Relaxed structures: R-3m Ba3V2O8(01-12) on Pnma MoO3(100)

2 cells of Ba3V2O8(01-12) on 6 of MoO3(100), with [01-1-1] along [001]; the film is strained by −0.4% and −3.8% in the plane and +1.7% along its normal. The learned potential PET-MAD placed the film on the substrate, for up to three pairs of terminations. DFT then relaxed up to 6 Å on each side of the interface, with the rest of the substrate held and the rest of the film rigid, and the same atoms of each slab alone.

The interface (24 Ba, 36 Mo, 172 O and 16 V atoms), relaxed in r2SCAN+rVV10:
248
Lattice="0 7.8029 0 -11.0606 0 0 0 0 53.76" pbc="T T F"
O -10.141 0.112 7.045
O -6.455 0.112 7.045
O -2.768 0.112 7.045
O -10.141 4.014 7.045
O -6.455 4.014 7.045
O -2.768 4.014 7.045
Mo -10.141 0.282 8.702
Mo -6.454 0.282 8.702
Mo -2.768 0.282 8.702
Mo -10.141 4.184 8.702
Mo -6.454 4.184 8.702
Mo -2.768 4.184 8.702
O -10.143 2.015 8.918
O -6.456 2.015 8.918
O -2.769 2.015 8.918
O -10.143 5.917 8.918
O -6.456 5.917 8.918
O -2.769 5.917 8.918
O -8.299 3.886 9.243
O -4.612 3.886 9.243
O -0.925 3.886 9.243
O -8.299 7.787 9.243
O -4.612 7.787 9.243
O -0.925 7.787 9.243
O -10.143 0.001 11.08
O -6.456 0.001 11.08
O -2.77 0.001 11.08
O -10.143 3.903 11.08
O -6.456 3.903 11.08
O -2.77 3.903 11.08
O -8.3 1.88 11.379
O -4.614 1.88 11.379
O -0.927 1.88 11.379
O -8.3 5.781 11.379
O -4.614 5.781 11.379
O -0.927 5.781 11.379
Mo -8.297 3.609 11.607
Mo -4.61 3.609 11.607
Mo -0.923 3.609 11.607
Mo -8.297 7.51 11.607
Mo -4.61 7.51 11.607
Mo -0.923 7.51 11.607
O -8.296 3.767 13.272
O -4.609 3.767 13.272
O -0.922 3.767 13.272
O -8.296 7.669 13.272
O -4.609 7.669 13.272
O -0.922 7.669 13.272
O -10.139 1.817 13.867
O -6.452 1.817 13.867
O -2.765 1.817 13.867
O -10.139 5.718 13.867
O -6.452 5.718 13.867
O -2.765 5.718 13.867
Mo -10.139 1.651 15.533
Mo -6.452 1.651 15.533
Mo -2.765 1.651 15.533
Mo -10.139 5.553 15.533
Mo -6.452 5.553 15.533
Mo -2.765 5.553 15.533
O -10.139 3.819 15.755
O -6.452 3.819 15.755
O -2.765 3.819 15.755
O -10.139 7.721 15.755
O -6.452 7.721 15.755
O -2.765 7.721 15.755
O -8.296 1.95 16.064
O -4.609 1.95 16.064
O -0.922 1.95 16.064
O -8.296 5.852 16.064
O -4.609 5.852 16.064
O -0.922 5.852 16.064
O -10.139 1.951 17.884
O -6.452 1.951 17.884
O -2.765 1.951 17.884
O -10.139 5.853 17.884
O -6.452 5.853 17.884
O -2.765 5.853 17.884
O -8.296 0.082 18.192
O -4.609 0.082 18.192
O -0.922 0.082 18.192
O -8.296 3.984 18.192
O -4.609 3.984 18.192
O -0.922 3.984 18.192
Mo -8.296 2.25 18.415
Mo -4.609 2.25 18.415
Mo -0.922 2.25 18.415
Mo -8.296 6.152 18.415
Mo -4.609 6.152 18.415
Mo -0.922 6.152 18.415
O -8.296 2.085 20.081
O -4.609 2.085 20.081
O -0.922 2.085 20.081
O -8.296 5.986 20.081
O -4.609 5.986 20.081
O -0.922 5.986 20.081
O -10.139 0.134 20.675
O -6.452 0.134 20.675
O -2.765 0.134 20.675
O -10.139 4.035 20.675
O -6.452 4.035 20.675
O -2.765 4.035 20.675
Mo -10.136 0.301 22.337
Mo -6.45 0.31 22.336
Mo -2.762 0.3 22.337
Mo -10.147 4.2 22.338
Mo -6.448 4.218 22.337
Mo -2.751 4.2 22.338
O -6.447 2.04 22.541
O -6.448 5.948 22.543
O -10.136 2.033 22.563
O -2.761 2.033 22.563
O -10.159 5.934 22.563
O -2.737 5.934 22.563
O -8.3 0.019 22.875
O -4.597 0.016 22.878
O -0.918 0.031 22.904
O -8.307 3.921 22.868
O -4.588 3.922 22.869
O -0.919 3.882 22.9
O -6.446 0.005 24.644
O -6.445 3.909 24.558
O -10.139 0.015 24.742
O -2.757 0.012 24.738
O -10.136 3.9 24.759
O -2.758 3.901 24.768
O -0.917 5.772 24.946
O -8.303 5.809 24.992
O -4.593 5.805 25.004
O -8.276 1.893 25.064
O -4.617 1.892 25.053
O -0.918 1.882 25.181
Mo -8.258 3.647 25.206
Mo -4.633 3.643 25.209
Mo -8.275 7.542 25.234
Mo -4.619 7.54 25.23
Mo -0.917 7.491 25.224
Mo -0.915 3.633 25.291
O -7.934 3.881 26.827
O -4.952 3.859 26.836
O -0.9 3.892 26.949
O -0.917 7.534 26.909
O -8.11 7.679 26.896
O -4.779 7.692 26.893
O -9.335 2.392 28.425
O -3.424 2.411 28.406
Ba -6.38 1.72 28.812
Ba -0.849 1.634 28.918
O -9.473 5.117 29.167
O -3.31 5.13 29.18
V -9.234 3.54 29.688
V -3.524 3.544 29.682
O -7.713 0.203 30.492
O -5.027 0.207 30.493
O -5.016 3.344 30.538
O -7.735 3.359 30.536
O -10.567 0.114 30.588
O -2.175 0.115 30.59
Ba -0.844 5.584 30.6
O -10.518 3.219 30.785
O -2.23 3.22 30.769
Ba -6.364 5.669 30.756
V -9.109 7.739 31.436
V -3.633 7.742 31.439
O -9.014 6.181 32.123
O -3.73 6.185 32.129
Ba -6.372 1.718 32.484
Ba -0.841 1.668 32.541
O -9.101 1.114 32.697
O -3.639 1.117 32.699
O -6.366 4.428 33.099
O -0.838 4.46 33.081
Ba -9.148 3.853 33.272
Ba -3.591 3.854 33.273
O -6.37 7.192 33.688
O -0.84 7.205 33.732
V -6.371 5.629 34.344
V -0.841 5.629 34.344
O -10.547 2.262 35.054
O -7.726 2.26 35.054
O -5.017 2.262 35.054
O -2.195 2.26 35.054
Ba -9.137 7.74 35.202
Ba -3.607 7.74 35.202
O -7.727 5.412 35.344
O -2.197 5.412 35.344
O -10.552 5.418 35.355
O -5.022 5.418 35.355
V -6.371 2.047 36.058
V -0.841 2.047 36.058
O -6.37 0.481 36.732
O -0.84 0.481 36.732
Ba -9.136 3.808 37.091
Ba -3.606 3.808 37.091
O -6.372 3.245 37.298
O -0.842 3.245 37.298
O -9.133 6.533 37.694
O -3.602 6.533 37.694
Ba -6.371 5.97 37.901
Ba -0.84 5.97 37.901
O -9.136 1.495 38.259
O -3.606 1.495 38.259
V -9.136 7.731 38.933
V -3.606 7.731 38.933
O -10.491 4.362 39.643
O -7.782 4.364 39.644
O -4.96 4.362 39.643
O -2.252 4.364 39.644
Ba -6.372 2.039 39.791
Ba -0.842 2.039 39.791
O -10.492 7.515 39.933
O -7.787 7.52 39.945
O -4.962 7.515 39.933
O -2.257 7.52 39.945
V -9.136 4.149 40.648
V -3.606 4.149 40.648
O -9.134 2.584 41.296
O -3.604 2.584 41.296
Ba -6.37 5.93 41.712
Ba -0.84 5.93 41.712
O -9.139 5.337 41.899
O -3.608 5.337 41.899
O -6.371 0.873 42.306
O -0.84 0.873 42.306
Ba -9.134 0.276 42.474
Ba -3.604 0.276 42.474
O -6.369 3.6 42.852
O -0.838 3.6 42.852
V -6.37 2.053 43.564
V -0.84 2.053 43.564
Ba -9.137 4.166 44.279
Ba -3.606 4.166 44.279
O -7.779 6.505 44.345
O -2.249 6.505 44.345
O -10.485 6.508 44.352
O -4.955 6.508 44.352
O -10.475 1.828 44.466
O -7.797 1.829 44.464
O -4.945 1.828 44.466
O -2.267 1.829 44.464
V -6.37 6.212 45.315
V -0.84 6.212 45.315
O -6.367 4.601 45.76
O -0.837 4.601 45.76
Ba -9.137 0.275 46.077
Ba -3.607 0.275 46.077
O -6.373 7.308 46.62
O -0.842 7.308 46.62

The strained slab of R-3m Ba3V2O8(01-12) alone (24 Ba, 64 O and 16 V atoms), relaxed in r2SCAN+rVV10:
104
Lattice="0 7.8029 0 -11.0606 0 0 0 0 32" pbc="T T F"
O -8.935 2.523 6.883
O -3.408 2.523 6.883
Ba -6.298 1.786 7.39
Ba -0.768 1.786 7.39
O -8.715 5.217 7.672
O -3.188 5.217 7.674
V -9.008 3.643 8.16
V -3.479 3.642 8.161
O -10.548 0.215 9.025
O -5.018 0.215 9.026
O -7.695 0.274 9.025
O -2.165 0.274 9.025
O -10.539 3.463 8.974
O -5.008 3.461 8.978
Ba -6.45 5.706 9.231
Ba -0.92 5.706 9.231
O -7.743 3.282 9.281
O -2.212 3.282 9.28
V -9.112 0.02 9.927
V -3.581 0.02 9.928
O -9.048 6.268 10.626
O -3.517 6.268 10.627
Ba -6.338 1.767 11.021
Ba -0.807 1.767 11.021
O -9.134 1.194 11.19
O -3.603 1.194 11.191
O -6.325 4.503 11.605
O -0.794 4.503 11.605
Ba -9.104 3.925 11.771
Ba -3.574 3.925 11.772
O -6.339 7.261 12.19
O -0.809 7.261 12.19
V -6.34 5.7 12.847
V -0.809 5.7 12.847
O -10.516 2.333 13.557
O -7.694 2.331 13.557
O -4.986 2.333 13.557
O -2.164 2.331 13.557
Ba -9.106 0.008 13.705
Ba -3.575 0.008 13.705
O -7.696 5.484 13.847
O -2.166 5.484 13.847
O -10.521 5.489 13.858
O -4.99 5.489 13.858
V -6.34 2.118 14.561
V -0.809 2.118 14.561
O -6.339 0.552 15.236
O -0.809 0.552 15.236
Ba -9.105 3.879 15.594
Ba -3.575 3.879 15.594
O -6.341 3.316 15.801
O -0.81 3.316 15.801
O -9.101 6.604 16.197
O -3.571 6.604 16.197
Ba -6.339 6.041 16.404
Ba -0.809 6.041 16.404
O -9.105 1.566 16.762
O -3.575 1.566 16.762
V -9.105 0 17.436
V -3.575 0 17.436
O -10.459 4.433 18.146
O -7.751 4.436 18.147
O -4.929 4.433 18.146
O -2.22 4.436 18.147
Ba -6.34 2.11 18.294
Ba -0.81 2.11 18.294
O -10.461 7.586 18.436
O -7.756 7.591 18.448
O -4.931 7.586 18.436
O -2.225 7.591 18.448
V -9.105 4.22 19.151
V -3.575 4.22 19.151
O -9.103 2.656 19.799
O -3.573 2.656 19.799
Ba -6.339 6.002 20.215
Ba -0.809 6.002 20.215
O -9.107 5.408 20.402
O -3.577 5.408 20.402
O -6.339 0.944 20.809
O -0.809 0.944 20.809
Ba -9.103 0.347 20.978
Ba -3.572 0.347 20.978
O -6.337 3.671 21.355
O -0.807 3.671 21.355
V -6.339 2.124 22.067
V -0.808 2.124 22.067
Ba -9.105 4.237 22.782
Ba -3.575 4.237 22.782
O -7.748 6.576 22.848
O -2.217 6.576 22.848
O -10.454 6.579 22.855
O -4.923 6.579 22.855
O -10.444 1.9 22.969
O -7.766 1.9 22.967
O -4.913 1.9 22.969
O -2.235 1.9 22.967
V -6.338 6.283 23.818
V -0.808 6.283 23.818
O -6.336 4.672 24.263
O -0.805 4.672 24.263
Ba -9.105 0.346 24.581
Ba -3.575 0.346 24.581
O -6.341 7.379 25.124
O -0.811 7.379 25.124
